Relaxed point defects in SiC (P63mc)

Each is one defect in a periodic cell, named by the atoms that it adds and removes. Nearby atoms may have rearranged, and its site needn't be the most stable one. Unless it was free, the lattice is the bulk crystal's, which may come from another functional.

Ta in place of one Si atom (C152Si151Ta, charge +1), loosely relaxed in r2SCAN:
304
Lattice="10.7765 7.9995 0 -1.5395 13.3324 0 3.079 0 20.1367" pbc="T T T"
Si 0.004 0.004 0
Si 1.542 2.668 0
Si 6.162 5.336 -0.002
Si 1.543 8.002 -0.001
Si 4.622 8.002 -0.001
Si 3.081 10.668 -0.001
Si 9.241 10.668 0
Si 4.62 13.336 -0.001
Si 9.24 16 -0.002
C 1.542 2.669 1.894
C 0.003 5.336 1.887
C 3.086 5.338 1.886
C 6.163 5.337 1.888
C 1.543 8.001 1.888
C 4.623 8.003 1.889
C 7.701 8.002 1.887
C 10.78 8.003 1.894
C 0.003 10.664 1.886
C 3.081 10.669 1.889
C 6.158 10.672 1.886
C 9.241 10.669 1.894
C 1.543 13.335 1.887
C 4.62 13.337 1.888
C 7.697 13.337 1.886
C 3.085 16.004 1.885
C 6.161 16.002 1.887
C 9.241 16 1.888
C 7.702 18.664 1.886
Si 4.625 4.449 2.511
Si 1.548 4.453 2.504
Si 0.004 7.114 2.513
Si 3.084 7.115 2.512
Si 6.162 7.115 2.513
Si 9.239 7.108 2.504
Si 1.544 9.778 2.512
Si 4.62 9.781 2.512
Si 7.694 9.782 2.504
Si 10.78 9.78 2.517
Si 0.006 12.44 2.504
Si 3.083 12.447 2.513
Si 6.159 12.449 2.512
Si 9.236 12.452 2.504
Si 1.55 15.114 2.504
Si 4.624 15.114 2.512
Si 7.7 15.115 2.512
Si 6.162 17.779 2.512
Si 9.241 17.776 2.512
C 4.624 4.448 4.402
C 1.553 4.456 4.394
C 0.004 7.115 4.404
C 3.085 7.115 4.402
C 6.161 7.114 4.404
C 9.238 7.101 4.394
C 1.544 9.778 4.402
C 4.619 9.783 4.402
C 7.689 9.786 4.393
C 10.78 9.78 4.441
C 0.006 12.435 4.394
C 3.084 12.447 4.405
C 6.161 12.45 4.403
C 9.232 12.456 4.394
C 1.555 15.118 4.393
C 4.625 15.113 4.402
C 7.7 15.117 4.402
C 6.159 17.778 4.402
C 9.24 17.779 4.402
Si 1.579 0.872 4.997
Si 3.088 3.562 5.029
Si 1.548 6.235 5.032
Si 4.622 6.225 5.034
Si 7.694 6.218 5.032
Si 0.004 8.893 5.034
Si 3.083 8.892 5.033
Si 6.152 8.892 5.032
Si 9.205 8.871 4.996
Si 1.55 11.55 5.032
Si 4.624 11.559 5.034
Si 7.697 11.562 5.03
Si 10.781 11.599 4.997
Si 3.093 14.224 5.033
Si 6.164 14.228 5.035
Si 9.238 14.235 5.032
Si 4.623 16.889 5.035
Si 7.699 16.893 5.034
Si 9.241 19.553 5.03
C 1.672 0.82 6.884
C 3.087 3.562 6.927
C 1.554 6.249 6.929
C 4.622 6.225 6.929
C 7.685 6.205 6.929
C 9.11 8.817 6.882
C 3.084 8.891 6.928
C 6.136 8.891 6.928
C 1.56 11.538 6.929
C 4.625 11.559 6.929
C 7.701 11.561 6.928
C 10.782 11.706 6.884
C 3.107 14.223 6.93
C 6.168 14.227 6.93
C 9.231 14.25 6.929
C 4.622 16.885 6.93
C 7.7 16.897 6.93
C 10.78 16.895 6.929
C 9.242 19.558 6.928
Ta 10.777 9.779 7.494
Si 3.137 1.789 7.564
Si 1.576 4.492 7.565
Si 4.631 4.452 7.559
Si 3.092 7.124 7.56
Si 6.155 7.111 7.559
Si 9.218 7.064 7.564
Si 1.548 9.769 7.56
Si 4.61 9.784 7.559
Si 7.647 9.788 7.564
Si 0.027 12.399 7.564
Si 3.091 12.444 7.559
Si 6.157 12.453 7.559
Si 9.21 12.493 7.564
Si 4.636 15.113 7.56
Si 7.696 15.126 7.56
Si 10.781 15.123 7.559
Si 6.155 17.769 7.56
Si 9.241 17.774 7.558
C 3.088 1.781 9.447
C 4.622 4.447 9.446
C 1.546 4.452 9.447
C 3.084 7.116 9.445
C 6.161 7.114 9.444
C 9.238 7.109 9.447
C 1.545 9.778 9.445
C 4.62 9.781 9.445
C 7.696 9.781 9.447
C 3.084 12.446 9.445
C 6.162 12.447 9.445
C 9.238 12.451 9.446
C 4.625 15.112 9.447
C 7.7 15.117 9.446
C 10.78 15.116 9.444
C 6.159 17.778 9.446
C 9.24 17.781 9.445
C 10.783 20.442 9.446
C 10.78 9.78 9.53
Si 1.569 2.685 10.099
Si 4.631 2.672 10.08
Si 3.089 5.343 10.08
Si 6.161 5.335 10.077
Si 1.544 8.002 10.077
Si 4.621 8.003 10.077
Si 7.695 7.999 10.077
Si 10.78 7.971 10.1
Si 3.082 10.668 10.077
Si 6.152 10.671 10.08
Si 9.214 10.685 10.1
Si 1.549 13.332 10.078
Si 4.623 13.335 10.076
Si 7.694 13.343 10.079
Si 10.78 13.343 10.078
Si 6.161 16.002 10.079
Si 9.24 16.003 10.076
Si 7.698 18.659 10.08
Si 10.782 18.659 10.079
C 1.548 2.672 11.974
C 4.623 2.668 11.963
C 3.082 5.336 11.963
C 6.16 5.335 11.961
C 1.543 8.002 11.961
C 4.622 8.002 11.961
C 7.701 8.002 11.96
C 10.78 7.996 11.974
C 3.082 10.669 11.961
C 6.161 10.669 11.963
C 9.235 10.672 11.974
C 1.543 13.335 11.961
C 4.622 13.334 11.961
C 7.7 13.336 11.962
C 10.779 13.335 11.961
C 6.161 16.001 11.963
C 9.24 16.003 11.96
C 7.7 18.667 11.963
C 10.78 18.668 11.963
Si 3.089 3.561 12.597
Si 6.162 3.558 12.591
Si 1.543 6.226 12.591
Si 4.622 6.225 12.591
Si 7.698 6.223 12.59
Si 3.082 8.89 12.59
Si 6.159 8.89 12.59
Si 9.236 8.889 12.596
Si 12.322 8.888 12.596
Si 1.543 11.555 12.591
Si 4.62 11.557 12.591
Si 7.694 11.561 12.597
Si 10.78 11.561 12.596
Si 3.084 14.222 12.591
Si 6.16 14.224 12.59
Si 9.239 14.226 12.59
Si 7.7 16.889 12.59
Si 10.78 16.889 12.59
Si 9.239 19.548 12.597
C 3.083 3.558 14.479
C 6.16 3.557 14.475
C 1.542 6.224 14.474
C 4.621 6.224 14.475
C 7.7 6.224 14.474
C 3.082 8.89 14.474
C 6.161 8.89 14.474
C 9.24 8.89 14.477
C 12.319 8.89 14.478
C 1.542 11.557 14.475
C 4.621 11.556 14.475
C 7.699 11.558 14.478
C 10.779 11.557 14.478
C 3.082 14.223 14.475
C 6.161 14.223 14.474
C 9.24 14.224 14.474
C 7.7 16.89 14.474
C 10.779 16.89 14.474
C 9.239 19.555 14.479
Si 3.083 1.779 15.109
Si 4.623 4.447 15.109
Si 7.699 4.446 15.107
Si 3.081 7.112 15.106
Si 6.16 7.112 15.107
Si 9.238 7.111 15.109
Si 1.542 9.778 15.107
Si 4.621 9.778 15.106
Si 7.698 9.779 15.109
Si 10.779 9.779 15.11
Si 3.082 12.444 15.107
Si 6.159 12.446 15.108
Si 9.239 12.447 15.109
Si 12.319 12.447 15.109
Si 4.621 15.111 15.107
Si 7.7 15.112 15.106
Si 10.779 15.113 15.106
Si 9.239 17.776 15.108
Si 10.779 20.443 15.109
C 3.081 1.779 17
C 4.621 4.445 17
C 7.699 4.446 16.999
C 3.081 7.112 16.998
C 6.161 7.112 16.998
C 9.239 7.112 16.999
C 1.542 9.779 16.998
C 4.621 9.778 16.998
C 7.7 9.779 17
C 10.779 9.779 17.001
C 3.081 12.445 16.999
C 6.16 12.445 16.999
C 9.24 12.445 17
C 12.318 12.445 17
C 4.62 15.111 16.999
C 7.7 15.112 16.997
C 10.778 15.112 16.998
C 9.239 17.778 16.999
C 10.779 20.445 17
Si 3.082 3.557 17.624
Si 6.16 3.557 17.624
Si 4.621 6.224 17.622
Si 7.7 6.223 17.623
Si 10.779 6.223 17.623
Si 3.082 8.889 17.622
Si 6.16 8.889 17.623
Si 9.239 8.89 17.624
Si 12.319 8.89 17.624
Si 1.543 11.556 17.623
Si 4.621 11.556 17.622
Si 7.7 11.557 17.624
Si 10.779 11.557 17.625
Si 3.082 14.222 17.623
Si 6.161 14.223 17.622
Si 9.239 14.224 17.622
Si 12.318 14.224 17.622
Si 7.7 16.89 17.622
Si 10.779 16.889 17.622
C 3.082 3.558 19.512
C 6.16 3.557 19.512
C 4.622 6.224 19.509
C 7.701 6.225 19.51
C 10.78 6.224 19.51
C 3.082 8.889 19.509
C 6.161 8.89 19.511
C 9.24 8.891 19.511
C 12.319 8.89 19.512
C 4.621 11.557 19.509
C 7.699 11.558 19.51
C 10.78 11.557 19.513
C 3.082 14.223 19.512
C 6.16 14.224 19.509
C 9.238 14.224 19.509
C 12.318 14.223 19.509
C 7.701 16.891 19.509
C 10.78 16.889 19.509
C 12.319 19.557 19.512
Si 3.082 5.337 20.134
Si 6.163 5.337 20.133
Si 10.779 8.002 20.134
Si 3.083 10.666 20.133
Si 9.238 10.67 20.134
Si 4.623 13.334 20.134
Si 10.778 13.336 20.134
Si 6.163 16.002 20.133
Si 9.24 16.002 20.135
Si 10.78 18.666 20.133

Ta in place of one Si atom (C72Si71Ta, charge +1), loosely relaxed in HSE06:
144
Lattice="9.237 0 0 4.6185 7.9995 0 0 0 20.1367" pbc="T T T"
C 0 0.001 1.892
C 3.08 0 1.887
C 6.158 -0.001 1.887
C 1.538 2.665 1.892
C 4.619 2.669 1.881
C 7.699 2.666 1.892
C 3.081 5.331 1.882
C 6.158 5.332 1.884
C 9.238 5.334 1.888
Si 3.087 1.782 2.498
Si 6.157 1.782 2.497
Si 9.239 1.78 2.509
Si 4.623 4.447 2.504
Si 7.699 4.45 2.499
Si 10.783 4.449 2.498
Si 6.163 7.11 2.499
Si 9.241 7.114 2.507
Si 12.318 7.108 2.497
C 3.094 1.79 4.389
C 6.155 1.789 4.388
C 9.242 1.782 4.436
C 4.628 4.452 4.4
C 7.699 4.455 4.392
C 10.792 4.453 4.39
C 6.166 7.11 4.392
C 9.245 7.117 4.404
C 12.323 7.106 4.389
Si 1.581 0.882 4.991
Si 4.627 0.899 5.024
Si 7.672 0.877 4.986
Si 3.093 3.566 5.024
Si 6.168 3.565 5.023
Si 9.249 3.598 4.991
Si 4.629 6.23 5.023
Si 7.709 6.231 5.026
Si 10.786 6.229 5.024
C 1.672 0.846 6.882
C 7.581 0.828 6.877
C 4.628 0.898 6.924
C 3.097 3.57 6.926
C 6.176 3.567 6.926
C 9.26 3.693 6.883
C 4.634 6.239 6.926
C 7.713 6.234 6.925
C 10.785 6.231 6.924
Ta 9.236 1.776 7.497
Si 3.125 1.799 7.564
Si 6.125 1.796 7.566
Si 4.632 4.456 7.557
Si 7.688 4.484 7.562
Si 10.813 4.478 7.563
Si 6.186 7.085 7.562
Si 9.247 7.119 7.559
Si 12.311 7.078 7.565
C 3.088 1.788 9.447
C 6.165 1.787 9.447
C 4.628 4.452 9.444
C 7.706 4.451 9.445
C 10.787 4.451 9.446
C 6.167 7.118 9.445
C 9.246 7.118 9.443
C 12.325 7.115 9.447
C 9.244 1.783 9.531
Si 3.088 0.004 10.081
Si 6.161 0.004 10.082
Si 1.566 2.684 10.106
Si 4.623 2.675 10.087
Si 7.679 2.684 10.107
Si 3.087 5.334 10.087
Si 6.161 5.336 10.085
Si 9.244 5.34 10.081
Si 4.624 7.976 10.107
C 3.081 0.002 11.961
C 6.16 0.001 11.962
C 1.546 2.671 11.978
C 4.62 2.669 11.966
C 7.694 2.672 11.977
C 3.082 5.333 11.966
C 6.16 5.334 11.964
C 9.239 5.334 11.961
C 4.621 7.994 11.977
Si 1.541 0.886 12.6
Si 4.617 0.887 12.596
Si 7.694 0.886 12.6
Si 3.082 3.556 12.605
Si 6.152 3.556 12.604
Si 9.236 3.557 12.6
Si 4.618 6.214 12.604
Si 7.696 6.22 12.595
Si 10.775 6.22 12.596
C 1.535 0.883 14.479
C 4.614 0.883 14.476
C 7.692 0.883 14.478
C 3.075 3.551 14.482
C 6.151 3.551 14.482
C 9.232 3.551 14.478
C 4.613 6.214 14.482
C 7.692 6.217 14.476
C 10.772 6.217 14.476
Si 3.072 1.769 15.111
Si 6.149 1.77 15.111
Si 9.229 1.77 15.11
Si 4.61 4.436 15.117
Si 7.689 4.437 15.111
Si 10.768 4.437 15.112
Si 6.15 7.102 15.111
Si 9.229 7.103 15.109
Si 12.308 7.103 15.112
C 3.067 1.766 17
C 6.146 1.766 17
C 9.225 1.766 16.999
C 4.606 4.433 17.005
C 7.686 4.433 17
C 10.764 4.433 17
C 6.146 7.099 17
C 9.226 7.099 16.999
C 12.304 7.099 17.001
Si 1.53 0.88 17.623
Si 4.61 0.88 17.622
Si 7.689 0.88 17.623
Si 3.069 3.546 17.624
Si 6.15 3.546 17.624
Si 9.228 3.546 17.622
Si 4.61 6.214 17.624
Si 7.689 6.213 17.621
Si 10.768 6.213 17.622
C 1.533 0.881 19.512
C 4.612 0.881 19.509
C 7.69 0.882 19.512
C 3.07 3.547 19.512
C 6.153 3.548 19.512
C 9.23 3.549 19.511
C 4.612 6.216 19.512
C 7.692 6.215 19.509
C 10.769 6.215 19.51
Si 4.615 2.662 20.128
Si 7.696 2.662 20.132
Si 10.77 2.661 20.132
Si 6.155 5.329 20.129
Si 9.233 5.33 20.132
Si 12.312 5.329 20.129
Si 7.695 7.995 20.131
Si 10.772 7.995 20.131
Si 13.852 7.997 20.133

Ta in place of one Si atom (C72Si71Ta, atomic moments summing to 0.6 μB), loosely relaxed in HSE06:
144
Lattice="9.237 0 0 4.6185 7.9995 0 0 0 20.1367" pbc="T T T"
Si 0 0.001 0.002
Si 7.699 2.664 0.003
Si 10.773 2.664 0.003
Si 9.236 5.333 0
Si 7.698 7.998 -0.001
Si 10.775 7.998 -0.001
C 0.003 0.004 1.893
C 3.084 0.002 1.887
C 6.16 0.002 1.886
C 1.541 2.668 1.894
C 4.622 2.674 1.877
C 7.702 2.668 1.894
C 3.086 5.334 1.877
C 6.161 5.335 1.88
C 9.241 5.337 1.887
Si 3.092 1.786 2.503
Si 6.158 1.785 2.503
Si 9.242 1.782 2.527
Si 4.626 4.451 2.509
Si 7.701 4.452 2.506
Si 10.788 4.453 2.504
Si 6.166 7.112 2.506
Si 9.243 7.116 2.516
Si 12.321 7.11 2.503
C 3.101 1.795 4.381
C 6.155 1.792 4.384
C 9.246 1.785 4.447
C 4.63 4.455 4.399
C 7.7 4.458 4.388
C 10.799 4.459 4.382
C 6.169 7.111 4.387
C 9.246 7.119 4.408
C 12.324 7.108 4.384
Si 1.593 0.883 5.005
Si 4.628 0.902 5.032
Si 7.668 0.877 4.999
Si 3.094 3.569 5.029
Si 6.172 3.566 5.029
Si 9.254 3.609 5.009
Si 4.631 6.236 5.029
Si 7.707 6.231 5.035
Si 10.79 6.229 5.033
C 1.707 0.843 6.863
C 7.521 0.799 6.86
C 4.626 0.903 6.929
C 3.101 3.576 6.928
C 6.179 3.57 6.927
C 9.272 3.715 6.866
C 4.636 6.246 6.927
C 7.707 6.231 6.929
C 10.789 6.228 6.928
Ta 9.189 1.73 7.42
Si 3.119 1.796 7.564
Si 6.12 1.798 7.57
Si 4.636 4.46 7.556
Si 7.713 4.471 7.561
Si 10.799 4.473 7.562
Si 6.187 7.11 7.562
Si 9.245 7.118 7.555
Si 12.308 7.079 7.57
C 10.783 4.445 9.45
C 4.627 4.451 9.447
C 7.706 4.452 9.447
C 6.169 7.115 9.448
C 9.245 7.117 9.444
C 3.082 1.787 9.451
C 6.161 1.788 9.455
C 9.231 1.771 9.532
C 12.322 7.11 9.455
Si 3.084 0.005 10.074
Si 6.161 0.004 10.076
Si 4.618 2.672 10.083
Si 7.703 2.676 10.093
Si 10.77 2.666 10.087
Si 3.082 5.331 10.082
Si 6.165 5.337 10.078
Si 9.242 5.335 10.073
Si 4.627 7.994 10.095
C 3.079 0 11.962
C 1.541 2.665 11.974
C 4.615 2.668 11.968
C 7.684 2.668 11.981
C 3.079 5.327 11.969
C 6.157 5.33 11.966
C 9.237 5.332 11.962
C 4.616 7.981 11.984
C 10.775 7.998 11.963
Si 1.534 0.882 12.591
Si 4.615 0.887 12.59
Si 7.693 0.883 12.594
Si 3.075 3.55 12.598
Si 6.149 3.553 12.601
Si 9.231 3.551 12.59
Si 4.614 6.21 12.602
Si 7.694 6.218 12.588
Si 10.774 6.217 12.59
C 1.535 0.882 14.478
C 4.613 0.883 14.477
C 7.692 0.882 14.481
C 3.074 3.549 14.483
C 9.231 3.55 14.477
C 6.15 3.551 14.486
C 4.613 6.21 14.486
C 7.692 6.216 14.475
C 10.772 6.216 14.477
Si 3.071 1.769 15.109
Si 6.151 1.77 15.11
Si 9.23 1.77 15.109
Si 4.61 4.434 15.117
Si 7.69 4.437 15.109
Si 10.768 4.436 15.109
Si 6.15 7.102 15.109
Si 9.23 7.102 15.107
Si 12.309 7.102 15.11
C 3.069 1.767 17.001
C 6.148 1.767 17.002
C 9.227 1.767 17.001
C 4.608 4.433 17.008
C 7.688 4.434 17.001
C 10.766 4.434 17.001
C 6.148 7.1 17.001
C 9.227 7.1 16.999
C 12.306 7.101 17.002
Si 1.532 0.881 17.625
Si 4.611 0.881 17.623
Si 7.691 0.881 17.625
Si 3.07 3.547 17.626
Si 6.152 3.547 17.625
Si 9.23 3.548 17.625
Si 4.612 6.215 17.625
Si 7.691 6.215 17.623
Si 10.769 6.214 17.623
C 1.537 0.885 19.513
C 4.615 0.885 19.509
C 7.694 0.885 19.513
C 3.073 3.55 19.511
C 6.157 3.551 19.511
C 9.234 3.552 19.512
C 4.616 6.22 19.511
C 7.695 6.219 19.509
C 10.773 6.218 19.51
Si 4.618 2.666 20.131
Si 3.079 5.332 20.131
Si 6.158 5.332 20.132

Ta in place of one Si atom (C72Si71Ta, charge -1), loosely relaxed in HSE06:
144
Lattice="9.237 0 0 4.6185 7.9995 0 0 0 20.1367" pbc="T T T"
C 4.616 2.669 1.865
C 7.697 2.662 1.888
C 10.77 2.662 1.886
C 3.078 5.327 1.867
C 6.156 5.329 1.876
C 9.236 5.33 1.883
C 4.616 7.997 1.885
C 7.698 7.998 1.881
C 10.772 7.996 1.877
Si 3.087 1.783 2.502
Si 6.149 1.781 2.499
Si 9.237 1.776 2.525
Si 4.618 4.445 2.505
Si 7.696 4.447 2.511
Si 10.783 4.446 2.507
Si 6.161 7.107 2.505
Si 9.238 7.111 2.518
Si 12.314 7.103 2.498
C 3.097 1.795 4.378
C 6.144 1.794 4.374
C 9.238 1.782 4.44
C 4.624 4.455 4.392
C 7.697 4.457 4.393
C 10.791 4.456 4.385
C 6.166 7.112 4.384
C 9.241 7.117 4.407
C 12.316 7.105 4.374
Si 1.587 0.888 5.005
Si 4.623 0.904 5.039
Si 7.659 0.88 4.988
Si 3.089 3.572 5.034
Si 6.166 3.571 5.037
Si 9.25 3.604 5.03
Si 4.626 6.24 5.033
Si 7.703 6.234 5.05
Si 10.785 6.232 5.042
C 7.51 0.814 6.834
C 1.711 0.852 6.854
C 4.627 0.92 6.932
C 3.099 3.591 6.93
C 6.172 3.589 6.93
C 9.266 3.713 6.89
C 7.701 6.244 6.938
C 10.796 6.242 6.933
C 4.633 6.257 6.923
Ta 9.187 1.697 7.436
Si 3.116 1.812 7.569
Si 6.128 1.819 7.583
Si 4.634 4.477 7.567
Si 7.714 4.473 7.581
Si 10.791 4.481 7.574
Si 6.171 7.124 7.583
Si 9.245 7.127 7.561
Si 12.321 7.101 7.588
C 9.245 7.125 9.445
C 3.083 1.793 9.453
C 6.161 1.794 9.463
C 9.242 1.798 9.536
C 4.626 4.46 9.455
C 7.702 4.465 9.455
C 10.785 4.459 9.454
C 6.173 7.118 9.458
C 12.32 7.119 9.466
Si 0.015 0.013 10.074
Si 3.083 0.009 10.082
Si 6.158 0.008 10.083
Si 4.615 2.678 10.09
Si 7.716 2.69 10.082
Si 10.768 2.679 10.093
Si 6.17 5.346 10.084
Si 9.24 5.343 10.077
Si 12.315 5.337 10.09
C 3.077 0 11.968
C 1.543 2.663 11.979
C 4.613 2.669 11.974
C 7.68 2.662 11.977
C 3.077 5.325 11.975
C 6.153 5.326 11.972
C 9.236 5.329 11.966
C 4.612 7.979 11.976
C 10.772 7.998 11.969
Si 1.529 0.878 12.581
Si 4.615 0.886 12.585
Si 7.69 0.877 12.588
Si 3.076 3.549 12.595
Si 6.145 3.546 12.599
Si 9.228 3.544 12.577
Si 4.609 6.207 12.599
Si 7.691 6.215 12.578
Si 10.774 6.215 12.584
C 1.528 0.871 14.476
C 4.608 0.874 14.477
C 7.689 0.872 14.48
C 3.068 3.539 14.484
C 6.146 3.542 14.487
C 9.226 3.54 14.474
C 4.61 6.201 14.487
C 7.688 6.207 14.473
C 10.766 6.206 14.476
Si 3.063 1.758 15.099
Si 6.148 1.76 15.099
Si 9.224 1.76 15.098
Si 4.606 4.426 15.106
Si 7.685 4.426 15.099
Si 10.761 4.425 15.099
Si 6.145 7.092 15.1
Si 9.224 7.093 15.098
Si 12.306 7.093 15.099
C 3.062 1.755 16.997
C 6.142 1.756 16.997
C 9.221 1.757 16.997
C 4.601 4.422 17.002
C 7.681 4.424 16.996
C 10.759 4.424 16.996
C 6.142 7.089 16.997
C 9.22 7.09 16.995
C 12.299 7.09 16.997
Si 1.526 0.869 17.616
Si 4.605 0.87 17.614
Si 7.684 0.87 17.616
Si 3.063 3.535 17.614
Si 6.145 3.536 17.615
Si 9.223 3.537 17.616
Si 4.605 6.203 17.616
Si 7.685 6.203 17.615
Si 10.763 6.203 17.614
C 1.53 0.873 19.506
C 4.608 0.873 19.502
C 7.688 0.874 19.507
C 3.066 3.538 19.502
C 6.151 3.54 19.503
C 9.227 3.54 19.506
C 4.609 6.208 19.504
C 7.689 6.207 19.504
C 10.765 6.206 19.503
Si 4.611 2.657 20.122
Si 7.692 2.655 20.134
Si 10.767 2.654 20.133
Si 3.073 5.32 20.124
Si 6.152 5.321 20.128
Si 9.23 5.322 20.132
Si 4.612 7.989 20.132
Si 7.692 7.988 20.131
Si 10.768 7.987 20.129
